Relaxed structures from a DFT study of the reaction N2(g) → N2* (addition to dangling bonds; one N atom bonds to each site) at an atom of a step's edge and the lower terrace's nearest (bare Si and bare C) on otherwise H-covered 4H-SiC(000-1) with bilayer steps

They can include metastable forms and reference structures, such as a clean host or a free molecule. Learned potentials proposed many of the starting structures, and made any amorphous part.

A slab (C80H70N2Si80), relaxed in r2SCAN+rVV10 with the first 96 atoms held:
232
Lattice="12.2996 0 0 0 21.3035 0 0 0 22.5" pbc="T T F"
H 0 0 6
H 3.075 0 6
H 6.15 0 6
H 9.225 0 6
H 1.537 2.663 6
H 4.612 2.663 6
H 7.687 2.663 6
H 10.762 2.663 6
H 0 5.326 6
H 3.075 5.326 6
H 6.15 5.326 6
H 9.225 5.326 6
H 1.537 7.989 6
H 4.612 7.989 6
H 7.687 7.989 6
H 10.762 7.989 6
H 0 10.652 6
H 3.075 10.652 6
H 6.15 10.652 6
H 9.225 10.652 6
H 1.537 13.315 6
H 4.612 13.315 6
H 7.687 13.315 6
H 10.762 13.315 6
H 0 15.978 6
H 3.075 15.978 6
H 6.15 15.978 6
H 9.225 15.978 6
H 1.537 18.641 6
H 4.612 18.641 6
H 7.687 18.641 6
H 10.762 18.641 6
Si 0 0 7.49
Si 3.075 0 7.49
Si 6.15 0 7.49
Si 9.225 0 7.49
Si 1.537 2.663 7.49
Si 4.612 2.663 7.49
Si 7.687 2.663 7.49
Si 10.762 2.663 7.49
Si 0 5.326 7.49
Si 3.075 5.326 7.49
Si 6.15 5.326 7.49
Si 9.225 5.326 7.49
Si 1.537 7.989 7.49
Si 4.612 7.989 7.49
Si 7.687 7.989 7.49
Si 10.762 7.989 7.49
Si 0 10.652 7.49
Si 3.075 10.652 7.49
Si 6.15 10.652 7.49
Si 9.225 10.652 7.49
Si 1.537 13.315 7.49
Si 4.612 13.315 7.49
Si 7.687 13.315 7.49
Si 10.762 13.315 7.49
Si 0 15.978 7.49
Si 3.075 15.978 7.49
Si 6.15 15.978 7.49
Si 9.225 15.978 7.49
Si 1.537 18.641 7.49
Si 4.612 18.641 7.49
Si 7.687 18.641 7.49
Si 10.762 18.641 7.49
C 0 1.775 8.117
C 3.075 1.775 8.117
C 6.15 1.775 8.117
C 9.225 1.775 8.117
C 1.537 4.438 8.117
C 4.612 4.438 8.117
C 7.687 4.438 8.117
C 10.762 4.438 8.117
C 0 7.101 8.117
C 3.075 7.101 8.117
C 6.15 7.101 8.117
C 9.225 7.101 8.117
C 1.537 9.764 8.117
C 4.612 9.764 8.117
C 7.687 9.764 8.117
C 10.762 9.764 8.117
C 0 12.427 8.117
C 3.075 12.427 8.117
C 6.15 12.427 8.117
C 9.225 12.427 8.117
C 1.537 15.09 8.117
C 4.612 15.09 8.117
C 7.687 15.09 8.117
C 10.762 15.09 8.117
C 0 17.753 8.117
C 3.075 17.753 8.117
C 6.15 17.753 8.117
C 9.225 17.753 8.117
C 1.537 20.416 8.117
C 4.612 20.416 8.117
C 7.687 20.416 8.117
C 10.762 20.416 8.117
Si 0 1.779 10.002
Si 3.075 1.78 10.003
Si 6.15 1.78 10.002
Si 9.224 1.78 10.002
Si 1.539 4.442 9.999
Si 4.614 4.442 10.018
Si 7.686 4.443 10
Si 10.762 4.441 9.998
Si 0 7.102 9.999
Si 3.07 7.109 10.015
Si 6.158 7.112 10.013
Si 9.227 7.103 9.998
Si 1.535 9.761 10
Si 4.605 9.765 9.993
Si 7.693 9.767 9.992
Si 10.762 9.76 9.999
Si 3.072 12.422 9.999
Si 6.148 12.42 9.999
Si 9.225 12.422 9.999
Si 12.298 12.421 9.999
Si 1.536 15.088 10.008
Si 4.611 15.087 10.008
Si 7.686 15.087 10.008
Si 10.761 15.088 10.008
Si -0.001 17.746 10.015
Si 3.074 17.746 10.014
Si 6.149 17.746 10.014
Si 9.224 17.746 10.015
Si 1.537 20.422 9.986
Si 4.612 20.422 9.986
Si 7.687 20.422 9.986
Si 10.762 20.422 9.986
C 4.618 6.23 10.476
C 1.538 0.889 10.591
C 4.613 0.889 10.59
C 7.687 0.888 10.59
C 10.762 0.889 10.591
C 0 3.555 10.591
C 3.073 3.555 10.597
C 6.153 3.553 10.596
C 9.225 3.556 10.592
C 1.534 6.216 10.587
C 7.692 6.22 10.585
C 10.763 6.216 10.582
C 3.072 8.88 10.633
C 6.152 8.893 10.606
C 9.224 8.873 10.63
C 12.298 8.873 10.632
C 1.535 11.533 10.631
C 4.609 11.533 10.631
C 7.688 11.533 10.632
C 10.761 11.531 10.631
C 3.073 14.193 10.629
C 6.149 14.191 10.629
C 9.224 14.192 10.629
C 12.298 14.193 10.629
C 0 19.536 10.568
C 3.075 19.536 10.568
C 6.15 19.536 10.568
C 9.224 19.536 10.568
C 1.537 16.865 10.664
C 4.612 16.864 10.664
C 7.686 16.864 10.664
C 10.761 16.864 10.664
H 1.538 0.883 11.692
H 4.613 0.884 11.692
H 7.687 0.884 11.692
H 10.762 0.884 11.692
H 6.163 3.549 11.696
H 0 3.559 11.692
H 3.064 3.554 11.698
H 9.223 3.559 11.693
H 1.529 6.195 11.686
H 7.695 6.208 11.685
H 10.763 6.199 11.681
H 0 19.583 11.662
H 3.075 19.583 11.662
H 6.15 19.583 11.662
H 9.224 19.583 11.662
Si 3.065 8.852 12.512
Si 6.13 8.874 12.471
Si 9.226 8.853 12.509
Si 12.295 8.863 12.513
Si 1.534 11.51 12.521
Si 4.608 11.509 12.519
Si 7.68 11.502 12.519
Si 10.759 11.509 12.521
Si 3.073 14.168 12.517
Si 6.148 14.164 12.517
Si 9.221 14.165 12.517
Si 12.297 14.167 12.517
Si 1.536 16.837 12.565
Si 4.611 16.836 12.565
Si 7.685 16.835 12.565
Si 10.76 16.836 12.565
H 3.065 7.446 13.02
H 9.239 7.45 13.029
H 12.294 7.461 13.036
C 1.532 9.729 13.122
C 4.601 9.718 13.124
C 7.677 9.702 13.122
C 10.756 9.729 13.121
C 3.071 12.39 13.118
C 6.146 12.384 13.118
C 9.218 12.385 13.119
C 12.296 12.392 13.118
C 1.535 15.044 13.115
C 4.611 15.042 13.115
C 7.684 15.041 13.116
C 10.758 15.041 13.116
C 3.074 17.593 13.314
C 6.148 17.593 13.315
C 9.222 17.592 13.315
C 12.297 17.592 13.315
H 3.075 18.684 13.302
H 6.148 18.683 13.302
H 9.222 18.683 13.302
H 12.295 18.683 13.302
N 6.699 4.996 14.063
H 1.532 9.732 14.221
H 4.618 9.721 14.222
H 7.666 9.705 14.22
H 10.755 9.729 14.22
H 3.072 12.399 14.219
H 6.146 12.397 14.219
H 9.219 12.395 14.22
H 12.296 12.401 14.218
H 1.535 15.033 14.216
H 4.611 15.031 14.216
H 7.684 15.031 14.217
H 10.759 15.031 14.217
H 3.074 17.293 14.371
H 6.148 17.293 14.371
H 9.223 17.292 14.371
H 12.298 17.292 14.371
N 6.395 5.931 14.542
